Relaxed structures from a DFT study of an O vacancy in amorphous InGaZnO4 (cooled at 270 K/ps)

They can include metastable forms and reference structures, such as a clean host or a free molecule. Learned potentials proposed many of the starting structures, and made any amorphous part.

A periodic cell (Ga24In24O95Zn24, charge +2), relaxed in HSE06:
167
Lattice="13.0612 0 0 0 13.0612 0 0 0 13.0612" pbc="T T T"
Ga 0.996 2.375 0.119
In 1.91 12.04 0.114
O 2.769 5.95 0.298
O 10.501 13.01 0.251
Ga 6.805 4.181 0.389
O 12.384 1.71 0.536
In 3.112 8.16 0.465
O 10.4 10.098 0.578
O 3.243 10.474 0.637
O 8.284 8.603 0.712
Ga 11.538 11.488 0.674
O 5.105 7.965 1.086
O 7.785 12.282 1.276
O 5.317 4.255 1.512
In 7.043 10.318 1.547
In 12.481 6.179 1.603
O 8.068 4.155 1.744
O 11.954 8.111 1.69
O 1.815 2.911 1.757
In 3.299 4.641 1.93
In 5.715 0.159 2.025
O 2.057 12.921 1.968
Ga 11.587 1.023 2.08
In 9.928 8.841 2.142
O 11.548 4.499 2.271
O 5.298 11.228 2.296
O 12.002 12.274 2.334
O 2.884 8.301 2.506
Zn 8.646 0.181 2.636
O 4.365 1.607 2.575
Zn 9.752 3.747 2.595
O 1.177 5.468 2.617
Ga 2.587 1.451 2.727
O 9.941 1.652 2.661
O 1.138 10.327 2.681
In 3.503 10.308 2.847
Zn 6.687 4.88 2.914
Ga 5.045 7.547 2.879
Ga 12.938 9.084 2.936
In 0.189 3.702 3.188
O 6.658 6.763 3.303
O 8.124 9.891 3.281
O 3.983 6.088 3.368
O 12.583 1.752 3.471
O 6.952 0.668 3.596
In 0.968 12.154 3.556
O 11.402 9.837 3.696
In 2.084 6.961 3.912
O 9.675 7.723 3.869
O 0.245 7.772 4.142
Zn 7.81 7.97 4.123
O 4.994 8.977 4.052
Zn 4.832 2.547 4.198
O 3.161 3.651 4.217
Zn 11.146 11.656 4.31
O 1.869 0.961 4.395
O 9.447 12.562 4.35
O 6.158 3.979 4.584
O 2.905 11.373 4.601
O 9.692 3.62 4.671
In 9.786 1.502 4.903
Ga 10.598 8.789 5.07
In 8.154 10.935 5.11
O 12.732 12.569 5.148
In 4.573 5.261 5.236
Ga 0.024 1.48 5.349
O 0.11 3.562 5.283
Ga 6.557 0.593 5.399
Zn 7.901 3.736 5.476
O 4.811 1.137 5.574
O 2.419 5.911 5.732
Ga 5.532 8.709 5.802
O 2.308 8.574 5.854
O 7.438 8.937 5.936
O 10.013 10.371 5.869
O 7.964 1.7 5.989
Zn 11.288 3.78 6.011
Zn 0.129 8.22 6.031
In 3.03 0.22 6.085
In 2.083 3.776 6.091
O 11.37 7.579 6.12
Ga 2.931 10.265 6.112
O 5.286 6.942 6.22
O 6.815 12.023 6.223
O 11.366 1.738 6.279
O 4.65 10.03 6.727
O 1.475 1.667 6.785
Zn 0.055 11.704 6.86
O 4.137 4.097 6.962
O 12.742 9.836 7.027
Ga 2.502 7.2 7.069
O 2.036 11.611 7.079
O 7.633 4.515 7.208
Zn 10.51 6.585 7.361
O 10.604 4.725 7.508
Zn 5.943 3.74 7.687
Zn 10.289 11.26 7.658
Zn 5.638 11.393 7.73
O 0.785 7.244 7.849
Ga 8.097 8.7 7.76
Zn 7.996 1.336 7.976
O 1.464 4.182 8.109
Zn 5.584 6.632 8.136
O 11.853 12.367 8.138
O 4.164 12.758 8.108
O 6.207 1.934 8.238
O 9.073 7.268 8.336
Ga 9.034 4.312 8.367
O 3.598 6.754 8.435
O 8.84 10.211 8.422
O 9.182 12.933 8.364
O 6.439 8.308 8.493
Ga 1.289 2.114 8.642
In 10.957 1.203 8.662
In 0.417 9.164 8.771
Ga 4.654 1.32 8.879
Zn 0.437 5.621 8.895
O 2.552 9.409 8.917
O 9.27 2.549 8.969
In 3.353 4.609 9.009
O 3.147 2.467 9.184
O 12.61 2.474 9.184
In 2.618 11.549 9.227
O 5.445 4.969 9.265
O 1.548 0.388 9.499
O 6.222 10.942 9.598
In 8.22 11.713 9.81
Zn 12.876 12.556 9.933
O 8.552 4.941 10.072
O 12.045 5.576 10.118
Ga 6.281 9.161 10.128
O 0.681 10.852 10.111
In 3.11 7.849 10.199
Zn 8.929 6.905 10.258
O 2.167 5.871 10.442
O 11.381 0.372 10.64
O 12.623 8.522 10.59
O 4.857 1.179 10.68
Zn 12.15 3.689 10.697
Zn 6.66 4.891 10.687
Zn 2.946 0.928 10.957
Zn 8.871 3.054 10.956
O 7.739 8.337 11.024
O 4.941 8.259 11.067
O 7.849 0.308 11.185
Ga 11.871 6.985 11.296
O 3.178 11.867 11.282
O 9.131 10.846 11.441
O 10.179 7.592 11.637
Ga 0.536 9.729 11.603
Ga 6.333 1.177 11.74
O 10.612 2.929 11.701
O 1.996 8.614 11.876
O 7.051 2.958 11.981
O 0.818 3.735 11.983
Ga 1.49 5.463 12.119
Ga 11.179 1.269 12.182
Ga 9.256 9.181 12.18
O 6.752 5.704 12.394
In 4.791 11.304 12.434
O 1.846 0.956 12.477
O 6.353 10.089 12.638
Zn 8.729 12.329 12.648
O 12.98 6.354 12.658
In 6.525 7.755 12.686
O 0.078 11.024 12.849
O 5.444 0.185 13.044

A periodic cell (Ga24In24O95Zn24), relaxed in r2SCAN:
167
Lattice="13.0612 0 0 0 13.0612 0 0 0 13.0612" pbc="T T T"
In 2.258 12.248 0.031
Ga 1.252 2.604 0.237
O 2.124 4.296 0.175
O 9.56 6.022 0.341
O 10.676 13.049 0.408
Ga 6.55 3.45 0.52
In 7.588 6.859 0.49
O 12.549 1.903 0.58
O 10.828 10.107 0.576
O 3.517 10.765 0.647
O 8.512 8.837 0.652
Ga 11.81 11.629 0.691
In 11.474 6.06 1.089
O 5.727 8.334 1.057
O 7.757 12.091 1.211
In 6.914 10.152 1.476
O 5.154 4.149 1.564
O 11.826 7.925 1.814
Ga 11.534 1.037 1.93
O 7.84 3.638 1.881
In 5.671 13.015 2.022
O 1.729 2.687 2.122
In 3.179 4.401 2.15
O 2.227 12.669 2.083
O 11.4 4.386 2.232
In 9.99 9.032 2.249
O 12.141 12.305 2.41
O 6.931 6.611 2.52
O 3.377 8.341 2.499
O 9.843 1.539 2.601
Zn 9.624 3.584 2.552
O 5.392 11.061 2.629
Zn 8.632 13.046 2.601
O 4.39 1.479 2.651
Ga 5.124 7.55 2.694
O 1.11 10.129 2.709
In 3.356 10.436 2.71
Ga 2.613 1.249 2.826
O 1.423 5.406 2.786
Zn 6.575 4.734 2.887
Ga 12.91 8.857 2.983
In 0.109 3.795 3.155
O 8.211 9.951 3.213
O 4.226 6.06 3.417
O 6.97 0.589 3.531
O 12.349 1.822 3.497
In 0.876 12.012 3.569
O 11.418 9.712 3.8
In 2.285 7.032 3.872
O 9.517 7.686 3.871
Zn 7.664 7.949 3.863
O 5.836 8.512 4.132
Zn 4.92 2.536 4.208
O 0.406 7.75 4.298
O 9.441 12.478 4.344
O 1.753 0.848 4.43
O 3.307 3.632 4.383
Zn 11.11 11.54 4.453
O 2.897 11.363 4.597
O 9.682 3.618 4.657
O 6.211 4.024 4.668
In 9.796 1.468 4.773
In 8.105 10.876 5.122
Ga 13.055 1.49 5.25
Ga 10.418 8.639 5.158
O 12.672 12.515 5.196
Ga 6.592 0.592 5.329
O 0.086 3.568 5.289
In 4.612 5.279 5.391
O 4.844 1.113 5.563
Zn 7.943 3.748 5.575
O 2.734 8.513 5.721
O 2.489 5.905 5.755
O 7.989 1.703 5.937
Zn 11.224 3.82 5.925
O 9.976 10.296 5.886
Ga 5.653 8.663 5.953
In 3.03 0.245 6.092
In 2.064 3.813 6.121
Zn 12.981 8.124 6.086
Ga 3.019 10.258 6.083
O 11.331 1.71 6.21
O 11.198 7.426 6.2
O 6.854 12.075 6.221
O 7.461 9.086 6.279
O 5.407 6.923 6.476
O 4.75 10.104 6.702
O 1.529 1.674 6.774
Zn 0.05 11.741 6.903
Ga 2.471 7.238 7.045
O 12.432 9.897 7.113
O 2.003 11.543 7.061
O 4.158 4.141 7.155
O 7.756 4.48 7.341
O 10.731 4.671 7.582
O 0.775 7.47 7.69
Zn 10.602 10.863 7.7
Zn 5.641 11.552 7.679
Zn 7.963 1.396 7.923
Zn 5.998 3.949 7.895
Zn 10.791 6.677 7.867
Ga 8.071 8.785 8.018
O 4.066 12.888 8.084
O 1.405 4.137 8.158
O 11.851 12.355 8.233
In 10.979 1.236 8.334
O 6.224 2.067 8.25
Zn 5.461 6.862 8.408
O 9.035 7.289 8.393
O 9.174 13.044 8.393
Ga 9.131 4.344 8.55
O 3.462 6.815 8.523
Ga 1.269 2.168 8.596
O 9.087 10.162 8.672
O 12.521 2.565 8.784
Zn 12.508 4.499 8.759
In 0.415 9.258 8.752
Ga 4.729 1.374 8.92
O 9.33 2.534 8.955
O 6.454 8.471 8.98
O 2.51 9.494 9.012
In 3.263 4.691 9.103
In 2.472 11.671 9.186
O 3.202 2.483 9.352
O 5.447 5.149 9.437
O 11.756 6.119 9.523
O 6.298 11.6 9.486
O 1.401 0.535 9.559
In 8.339 11.777 9.785
O 0.551 11.021 10.101
Zn 12.704 12.742 10.067
O 8.691 5.081 10.214
Zn 8.995 7.057 10.29
In 2.731 7.764 10.294
O 2.1 5.741 10.614
O 11.349 0.899 10.709
O 5.059 1.047 10.725
O 12.988 8.552 10.667
Zn 9.332 1.763 10.78
Zn 6.712 5.442 10.79
Ga 6.178 8.631 10.809
Zn 2.896 1.192 10.893
Ga 11.914 7.12 11.023
O 3.199 12.039 11.116
O 4.587 7.775 11.237
In 5.279 11.932 11.302
O 7.933 0.567 11.388
O 7.388 7.371 11.424
O 10.315 8.024 11.356
O 0.326 3.278 11.612
Ga 0.74 9.93 11.638
O 9.054 10.981 11.564
Ga 11.83 2.253 11.924
Ga 1.062 5.003 11.917
O 10.154 2.995 12.019
O 2.174 8.869 12.028
O 5.912 10.058 11.979
Ga 6.333 1.468 12.109
Zn 9.181 4.595 12.164
Ga 9.678 9.455 12.316
O 12.654 6.086 12.385
O 7.136 4.938 12.581
O 2.246 1.21 12.654
O 0.337 11.29 12.829
Zn 8.938 12.545 12.78
In 4.098 8.987 12.922
O 5.497 0.061 13.029

A periodic cell (Ga24In24O95Zn24), relaxed in HSE06:
167
Lattice="13.0612 0 0 0 13.0612 0 0 0 13.0612" pbc="T T T"
In 2.24 12.253 0.03
Ga 1.248 2.608 0.238
O 2.115 4.301 0.183
O 9.569 6.015 0.329
O 10.673 13.033 0.42
Ga 6.551 3.456 0.528
In 7.611 6.852 0.48
O 12.544 1.904 0.58
O 10.817 10.103 0.589
O 8.506 8.832 0.676
O 3.461 10.754 0.657
Ga 11.809 11.619 0.696
In 11.473 6.062 1.079
O 5.69 8.401 1.078
O 7.762 12.058 1.235
O 5.137 4.132 1.561
In 6.916 10.147 1.564
O 11.821 7.913 1.821
Ga 11.535 1.031 1.929
O 7.841 3.661 1.885
In 5.656 13.014 2.017
O 1.734 2.696 2.12
In 3.176 4.406 2.146
O 2.191 12.687 2.07
O 11.412 4.407 2.237
In 9.994 9.02 2.252
O 12.137 12.301 2.413
O 6.913 6.626 2.477
O 9.853 1.534 2.62
Zn 9.627 3.582 2.566
O 3.359 8.344 2.578
O 5.358 11.076 2.622
Zn 8.623 13.05 2.614
O 4.377 1.46 2.659
Ga 5.105 7.568 2.696
O 1.089 10.135 2.707
In 3.335 10.424 2.708
Ga 2.599 1.25 2.823
O 1.434 5.396 2.801
Zn 6.548 4.746 2.874
Ga 12.906 8.851 2.984
In 0.112 3.799 3.15
O 8.227 9.943 3.247
O 4.232 6.057 3.413
O 6.953 0.587 3.517
O 12.371 1.826 3.478
In 0.878 12.011 3.563
Zn 7.669 7.917 3.849
O 11.41 9.703 3.792
In 2.278 7.019 3.887
O 9.521 7.677 3.865
O 5.855 8.504 4.129
Zn 4.902 2.53 4.215
O 0.412 7.758 4.298
O 1.756 0.841 4.432
O 3.304 3.639 4.394
Zn 11.115 11.544 4.427
O 9.44 12.479 4.358
O 2.882 11.352 4.584
O 9.676 3.603 4.667
O 6.201 4.033 4.661
In 9.786 1.462 4.784
Ga 10.42 8.632 5.146
In 8.131 10.867 5.147
Ga 13.056 1.489 5.227
O 12.682 12.508 5.185
Ga 6.59 0.574 5.315
O 0.093 3.562 5.276
In 4.606 5.279 5.384
O 4.843 1.091 5.557
Zn 7.927 3.739 5.573
O 2.489 5.91 5.759
O 2.703 8.525 5.751
O 7.98 1.688 5.931
Zn 11.223 3.814 5.922
Ga 5.665 8.665 5.945
O 9.992 10.284 5.885
In 3.027 0.253 6.095
In 2.061 3.82 6.117
Zn 12.99 8.124 6.096
Ga 3.024 10.264 6.075
O 11.332 1.702 6.194
O 11.205 7.442 6.202
O 6.861 12.063 6.203
O 7.468 9.083 6.286
O 5.392 6.93 6.459
O 4.756 10.105 6.683
O 1.549 1.684 6.764
Zn 0.061 11.744 6.899
Ga 2.471 7.238 7.053
O 12.454 9.902 7.144
O 2.021 11.552 7.062
O 4.159 4.16 7.15
O 7.757 4.468 7.342
O 10.734 4.674 7.581
O 0.781 7.473 7.702
Zn 10.632 10.83 7.704
Zn 5.643 11.556 7.669
Zn 7.967 1.409 7.926
Zn 5.995 3.942 7.908
Zn 10.793 6.675 7.863
Ga 8.076 8.782 8.02
O 4.067 12.892 8.091
O 1.415 4.132 8.15
O 11.851 12.367 8.221
In 10.986 1.238 8.324
O 6.22 2.064 8.26
O 9.176 0.008 8.444
Zn 5.453 6.852 8.388
O 9.048 7.301 8.402
Ga 9.134 4.344 8.545
O 3.456 6.81 8.527
Ga 1.279 2.168 8.58
O 9.085 10.169 8.657
O 12.531 2.557 8.763
Zn 12.508 4.496 8.76
In 0.444 9.253 8.762
Ga 4.73 1.372 8.93
O 9.35 2.541 8.944
O 6.461 8.454 8.974
O 2.519 9.494 9.04
In 3.264 4.689 9.095
In 2.477 11.673 9.189
O 3.21 2.49 9.352
O 5.441 5.15 9.437
O 1.416 0.54 9.544
O 11.758 6.122 9.532
O 6.316 11.641 9.475
In 8.348 11.765 9.784
Zn 12.717 12.752 10.046
O 0.569 11.028 10.095
O 8.685 5.083 10.206
Zn 8.998 7.055 10.297
In 2.75 7.749 10.302
O 2.108 5.735 10.614
O 11.37 0.91 10.709
O 5.061 1.058 10.735
O 12.964 8.579 10.667
Zn 9.356 1.743 10.767
Zn 6.706 5.44 10.793
Ga 6.165 8.609 10.792
Zn 2.895 1.195 10.893
Ga 11.916 7.132 11.023
O 3.203 12.047 11.116
O 4.589 7.748 11.249
In 5.28 11.955 11.276
O 7.945 0.575 11.406
O 7.387 7.377 11.431
O 10.313 8.024 11.371
O 0.317 3.296 11.63
Ga 0.753 9.935 11.628
O 9.043 10.964 11.56
Ga 11.831 2.259 11.929
Ga 1.066 5.013 11.924
O 5.851 10.06 11.897
O 10.156 2.994 12.008
O 2.183 8.87 12.008
Ga 6.35 1.461 12.117
Zn 9.178 4.587 12.152
Ga 9.668 9.45 12.332
O 12.66 6.102 12.387
O 2.223 1.206 12.646
O 7.132 4.941 12.583
O 0.33 11.284 12.822
Zn 8.926 12.521 12.79
In 4.117 9.038 12.876
O 5.525 0.044 13.026

A periodic cell (Ga24In24O95Zn24), relaxed in r2SCAN:
167
Lattice="13.0612 0 0 0 13.0612 0 0 0 13.0612" pbc="T T T"
In 2.133 12.173 0.005
Ga 1.292 2.58 0.223
O 2.213 4.253 0.158
O 9.537 6.024 0.294
O 10.709 13.028 0.396
Ga 6.556 3.925 0.533
In 7.58 7.014 0.526
O 12.573 1.882 0.581
O 10.698 10.094 0.592
O 3.538 10.801 0.613
Ga 11.767 11.543 0.698
O 8.514 8.859 0.873
In 11.479 6.119 1.04
O 5.744 8.375 1.1
O 7.747 12.134 1.226
In 6.915 10.192 1.552
O 5.188 4.025 1.746
O 7.909 3.857 1.795
Ga 11.538 1.006 1.912
O 11.781 7.946 1.868
In 5.691 0.015 1.955
O 1.709 2.661 2.114
O 2.12 12.61 2.057
In 3.191 4.367 2.165
O 11.429 4.432 2.185
In 10.01 9.102 2.36
O 12.107 12.256 2.436
O 9.841 1.585 2.547
Zn 9.664 3.63 2.505
O 3.416 8.359 2.471
Zn 8.606 0.043 2.611
O 4.325 1.42 2.63
O 6.985 6.668 2.614
O 5.389 11.142 2.623
Ga 5.176 7.583 2.736
In 3.375 10.463 2.683
Ga 2.554 1.182 2.779
O 1.462 5.383 2.756
O 1.132 10.046 2.798
Zn 6.659 4.795 2.996
Ga 12.903 8.812 3.043
In 0.107 3.788 3.131
O 8.22 10.018 3.305
O 4.276 6.084 3.43
O 6.943 0.698 3.507
O 12.307 1.801 3.525
In 0.86 11.94 3.619
In 2.346 7.031 3.823
O 11.489 9.745 3.911
Zn 7.706 7.999 3.965
Zn 4.92 2.53 4.131
O 9.572 7.799 4.076
O 0.371 7.522 4.199
O 5.851 8.567 4.173
O 9.429 12.533 4.335
O 1.721 0.814 4.401
O 3.329 3.648 4.354
Zn 11.115 11.632 4.414
O 9.693 3.653 4.635
O 2.928 11.363 4.568
In 9.831 1.515 4.729
O 6.234 4.004 4.7
In 8.117 10.916 5.193
Ga 6.582 0.628 5.315
Ga 0.009 1.455 5.27
O 0.082 3.622 5.262
Ga 10.493 8.795 5.306
O 12.691 12.452 5.277
In 4.635 5.281 5.395
O 4.836 1.153 5.552
Zn 7.972 3.744 5.596
O 2.506 5.923 5.738
O 2.728 8.51 5.673
O 8.019 1.701 5.931
Zn 11.24 3.819 5.926
In 3.021 0.225 6.039
Zn 13.055 7.344 5.981
Ga 5.669 8.657 5.997
O 10.04 10.468 5.991
In 2.078 3.824 6.087
Ga 3.01 10.255 6.068
O 11.34 1.731 6.205
O 7.487 9.098 6.321
O 6.845 12.125 6.251
O 5.42 6.915 6.519
O 11.298 7.757 6.512
O 1.519 1.702 6.717
O 4.741 10.093 6.708
Zn 12.999 11.442 6.936
Ga 2.558 7.271 7.046
O 1.973 11.561 6.98
O 4.148 4.115 7.124
O 7.742 4.461 7.36
O 10.705 4.699 7.56
O 0.817 7.321 7.655
Zn 5.609 11.541 7.696
Zn 5.976 3.882 7.85
Zn 10.251 11.301 7.779
Zn 7.979 1.342 7.894
Zn 10.76 6.681 7.968
O 4.029 12.857 8.008
O 1.42 4.147 8.127
Ga 8.056 8.755 8.074
O 11.834 12.397 8.188
In 11.011 1.286 8.328
O 6.24 2.015 8.283
In 0.252 9.293 8.415
O 9.173 12.965 8.412
Ga 1.279 2.171 8.55
O 3.507 6.807 8.534
Zn 5.509 6.798 8.488
O 8.993 7.236 8.451
Ga 9.122 4.338 8.554
O 8.998 10.171 8.722
Ga 4.671 1.342 8.816
O 12.541 2.603 8.777
Zn 12.568 4.528 8.756
O 9.327 2.512 8.94
O 2.411 9.458 8.876
O 6.459 8.417 9.027
In 3.265 4.686 9.097
In 2.389 11.614 9.115
O 3.186 2.464 9.31
O 5.44 5.032 9.426
O 1.379 0.531 9.493
O 6.193 11.505 9.536
O 11.713 6.029 9.581
In 8.218 11.737 9.88
O 0.52 11.05 10.103
Zn 12.687 12.726 10.05
In 2.697 7.815 10.244
O 8.633 5.048 10.265
Zn 8.97 7.058 10.363
O 0.089 8.47 10.437
O 4.968 0.9 10.594
O 2.128 5.75 10.61
O 11.371 0.917 10.687
Zn 2.826 1.126 10.84
Zn 9.39 1.753 10.787
Zn 6.666 4.787 10.839
Ga 6.236 8.712 10.854
Ga 12.022 7.143 10.981
O 3.074 11.985 11.084
O 4.619 7.863 11.199
O 8.028 0.467 11.275
O 10.437 7.988 11.385
In 5.111 11.857 11.354
Ga 0.723 9.881 11.518
O 0.372 3.283 11.63
O 7.802 8.035 11.567
O 9.013 10.918 11.606
Ga 6.387 1.294 11.737
Ga 11.892 2.239 11.917
Ga 1.13 5.008 11.937
O 6.744 3.026 11.987
O 10.225 3.002 11.989
O 2.173 8.874 12.015
Zn 9.446 4.68 12.056
O 5.889 10.106 12.077
Ga 9.484 9.3 12.307
O 12.73 6.117 12.389
O 2.227 1.148 12.63
O 6.634 5.5 12.623
O 0.278 11.143 12.841
Zn 8.985 12.442 12.81
In 4.09 8.965 12.941
O 5.576 0.18 12.955

A periodic cell (Ga24In24O95Zn24), relaxed in HSE06:
167
Lattice="13.0612 0 0 0 13.0612 0 0 0 13.0612" pbc="T T T"
In 2.129 12.179 0.004
Ga 1.286 2.584 0.224
O 2.196 4.261 0.168
O 9.538 6.02 0.299
O 10.707 13.015 0.409
Ga 6.554 3.932 0.541
In 7.584 7.023 0.523
O 12.567 1.887 0.584
O 10.697 10.091 0.603
O 3.489 10.782 0.625
Ga 11.772 11.537 0.702
O 8.509 8.864 0.886
In 11.472 6.118 1.036
O 5.727 8.421 1.112
O 7.749 12.107 1.248
In 6.926 10.186 1.637
O 5.167 4.042 1.727
O 7.896 3.855 1.809
In 5.679 0.009 1.948
Ga 11.543 1.001 1.915
O 11.78 7.932 1.874
O 2.104 12.631 2.044
O 1.715 2.668 2.111
In 3.184 4.369 2.163
O 11.436 4.448 2.193
In 10.017 9.087 2.358
O 12.11 12.256 2.437
Zn 9.663 3.627 2.518
O 3.409 8.357 2.532
Zn 8.604 0.043 2.623
O 4.325 1.418 2.623
O 9.854 1.578 2.569
O 6.969 6.676 2.59
O 5.362 11.15 2.607
Ga 5.166 7.596 2.74
In 3.358 10.446 2.681
Ga 2.554 1.187 2.776
O 1.471 5.375 2.774
O 1.113 10.062 2.782
Zn 6.625 4.802 2.987
Ga 12.904 8.814 3.035
In 0.109 3.79 3.127
O 8.241 10.013 3.333
O 4.284 6.085 3.438
O 6.931 0.682 3.493
O 12.336 1.804 3.509
In 0.87 11.947 3.606
In 2.35 7.016 3.836
O 11.479 9.736 3.9
Zn 7.712 7.969 3.958
Zn 4.901 2.524 4.144
O 9.575 7.793 4.062
O 0.395 7.547 4.198
O 5.872 8.565 4.173
O 9.436 12.531 4.349
O 1.735 0.808 4.401
O 3.324 3.653 4.362
Zn 11.126 11.63 4.397
O 9.686 3.637 4.645
O 2.916 11.346 4.554
In 9.821 1.508 4.741
O 6.224 4.013 4.698
In 8.143 10.906 5.213
Ga 6.579 0.609 5.296
Ga 0.015 1.455 5.251
O 0.086 3.62 5.252
Ga 10.493 8.788 5.294
O 12.707 12.446 5.261
In 4.63 5.282 5.396
O 4.832 1.123 5.537
Zn 7.956 3.734 5.596
O 2.507 5.925 5.742
O 2.722 8.512 5.697
O 8.008 1.686 5.92
Zn 11.239 3.813 5.923
In 3.016 0.229 6.046
Zn 13.059 7.392 5.98
Ga 5.679 8.66 5.994
O 10.051 10.454 5.995
In 2.073 3.833 6.081
Ga 3.018 10.256 6.058
O 11.342 1.723 6.188
O 6.852 12.112 6.226
O 7.491 9.097 6.332
O 5.416 6.919 6.506
O 11.282 7.723 6.478
O 1.528 1.71 6.702
O 4.747 10.093 6.696
Zn 13.015 11.449 6.932
O 2 11.564 6.983
O 4.148 4.129 7.12
Ga 2.554 7.268 7.052
O 7.744 4.444 7.367
O 10.704 4.694 7.566
O 0.818 7.337 7.655
Zn 5.609 11.552 7.678
Zn 10.258 11.296 7.789
Zn 7.983 1.343 7.89
Zn 5.972 3.872 7.861
Zn 10.755 6.678 7.963
O 4.029 12.866 8.012
O 1.428 4.142 8.119
Ga 8.056 8.758 8.082
O 11.836 12.409 8.181
In 11.022 1.288 8.314
O 6.236 2.004 8.278
In 0.279 9.299 8.433
O 9.18 12.967 8.426
Ga 1.288 2.172 8.531
O 3.501 6.801 8.536
Zn 5.5 6.789 8.471
O 9.002 7.253 8.464
Ga 9.124 4.328 8.556
O 8.986 10.181 8.723
Ga 4.672 1.341 8.827
O 12.55 2.596 8.755
Zn 12.567 4.524 8.76
O 9.344 2.504 8.93
O 2.42 9.46 8.92
O 6.46 8.403 9.026
In 3.262 4.685 9.09
In 2.389 11.614 9.121
O 3.191 2.471 9.304
O 5.431 5.026 9.427
O 1.393 0.538 9.475
O 6.217 11.572 9.513
O 11.722 6.04 9.581
In 8.228 11.742 9.884
Zn 12.7 12.741 10.033
O 0.542 11.069 10.116
O 8.628 5.043 10.261
In 2.718 7.801 10.255
Zn 8.966 7.059 10.372
O 0.054 8.5 10.451
O 4.972 0.922 10.606
O 2.13 5.742 10.609
O 11.388 0.932 10.689
Zn 2.821 1.131 10.837
Zn 9.417 1.736 10.778
Zn 6.651 4.781 10.847
Ga 6.222 8.678 10.846
Ga 12.014 7.153 10.982
O 3.084 12 11.083
O 4.62 7.817 11.217
O 8.037 0.473 11.285
In 5.119 11.881 11.311
O 10.425 7.984 11.404
Ga 0.735 9.886 11.516
O 0.36 3.298 11.645
O 7.787 8.032 11.577
O 9.009 10.912 11.604
Ga 6.398 1.293 11.747
Ga 11.889 2.249 11.927
Ga 1.127 5.017 11.943
O 6.722 3.025 12.005
O 10.222 3.002 11.988
O 2.184 8.871 11.999
O 5.823 10.102 11.989
Zn 9.429 4.673 12.057
Ga 9.484 9.305 12.319
O 12.724 6.126 12.391
O 2.203 1.147 12.62
O 6.663 5.498 12.63
O 0.281 11.145 12.841
Zn 8.977 12.425 12.823
O 5.6 0.156 12.948
In 4.107 9.002 12.903
